Relaxed surfaces of InAlN2 (Pna21)

Miller indices refer to the conventional cell with roughly a = 5.7 Å, b = 6.7 Å, c = 5.4 Å. A slab's termination, or an adsorbate's site, needn't be the most stable one. Unless it was free, the lattice is the bulk crystal's, which may come from another functional.

A (100) slab with H added as an adsorbate (8 Al, 1 H, 8 In and 16 N atoms, net moment 1 μB), relaxed in r2SCAN with the first 20 atoms held:
33
Lattice="5.3598 0 0 0 6.6459 0 0 0 24.1018" pbc="T T F"
N 4.843 2.367 5.98
In 2.802 2.447 6.138
N 4.543 5.964 6.217
Al 2.805 5.831 6.444
N 1.862 0.691 6.86
Al 5.33 0.828 6.888
In 5.331 4.17 6.93
N 2.134 4.257 7.104
N 4.851 0.981 8.788
In 2.683 0.849 8.928
N 4.569 4.007 9.024
Al 2.697 4.143 8.973
N 1.884 2.645 9.736
Al 5.359 2.497 9.795
In 5.341 5.819 9.847
N 2.162 5.671 9.957
N 4.841 2.348 11.644
In 2.661 2.496 11.755
Al 2.679 5.82 11.807
N 4.564 5.968 11.866
N 1.885 0.678 12.587
Al 0.006 0.814 12.646
In 5.346 4.189 12.718
N 2.163 4.309 12.822
N 4.816 0.913 14.491
In 2.653 0.853 14.63
Al 2.657 4.086 14.665
N 4.543 4.018 14.757
Al 0.105 2.494 15.157
N 1.854 2.618 15.397
N 2.094 5.653 15.568
In 5.281 5.802 15.808
H 2.439 5.651 16.528

A (100) slab (8 Al, 8 In and 16 N atoms), relaxed in HSE06+D4 with the first 20 atoms held:
32
Lattice="5.3598 0 0 0 6.6459 0 0 0 24.1018" pbc="T T F"
N 4.843 2.367 5.98
In 2.802 2.447 6.138
N 4.543 5.964 6.217
Al 2.805 5.831 6.444
N 1.862 0.691 6.86
Al 5.33 0.828 6.888
In 5.331 4.17 6.93
N 2.134 4.257 7.104
N 4.851 0.981 8.788
In 2.683 0.849 8.928
N 4.569 4.007 9.024
Al 2.697 4.143 8.973
N 1.884 2.645 9.736
Al 5.359 2.497 9.795
In 5.341 5.819 9.847
N 2.162 5.671 9.957
N 4.841 2.348 11.644
In 2.661 2.496 11.755
Al 2.679 5.82 11.807
N 4.564 5.968 11.866
N 1.89 0.689 12.554
Al 0.021 0.821 12.607
In 0.009 4.171 12.63
N 2.163 4.298 12.776
N 4.81 0.93 14.466
In 2.658 0.845 14.631
N 4.549 4.017 14.685
Al 2.655 4.15 14.66
Al 0.13 2.51 15.09
N 1.864 2.635 15.309
In 0.134 5.767 15.375
N 2.157 5.69 15.552

A (100) slab with H added as an adsorbate (8 Al, 1 H, 8 In and 16 N atoms, net moment 1 μB), relaxed in HSE06+D4 with the first 20 atoms held:
33
Lattice="5.3598 0 0 0 6.6459 0 0 0 24.1018" pbc="T T F"
N 4.843 2.367 5.98
In 2.802 2.447 6.138
N 4.543 5.964 6.217
Al 2.805 5.831 6.444
N 1.862 0.691 6.86
Al 5.33 0.828 6.888
In 5.331 4.17 6.93
N 2.134 4.257 7.104
N 4.851 0.981 8.788
In 2.683 0.849 8.928
N 4.569 4.007 9.024
Al 2.697 4.143 8.973
N 1.884 2.645 9.736
Al 5.359 2.497 9.795
In 5.341 5.819 9.847
N 2.162 5.671 9.957
N 4.841 2.348 11.644
In 2.661 2.496 11.755
Al 2.679 5.82 11.807
N 4.564 5.968 11.866
N 1.888 0.682 12.565
Al 0.009 0.814 12.625
In 5.351 4.189 12.679
N 2.154 4.304 12.787
N 4.811 0.91 14.461
In 2.661 0.854 14.589
Al 2.66 4.087 14.614
N 4.546 4.016 14.702
Al 0.108 2.494 15.095
N 1.854 2.615 15.328
N 2.098 5.656 15.509
In 5.291 5.792 15.733
H 2.429 5.646 16.471
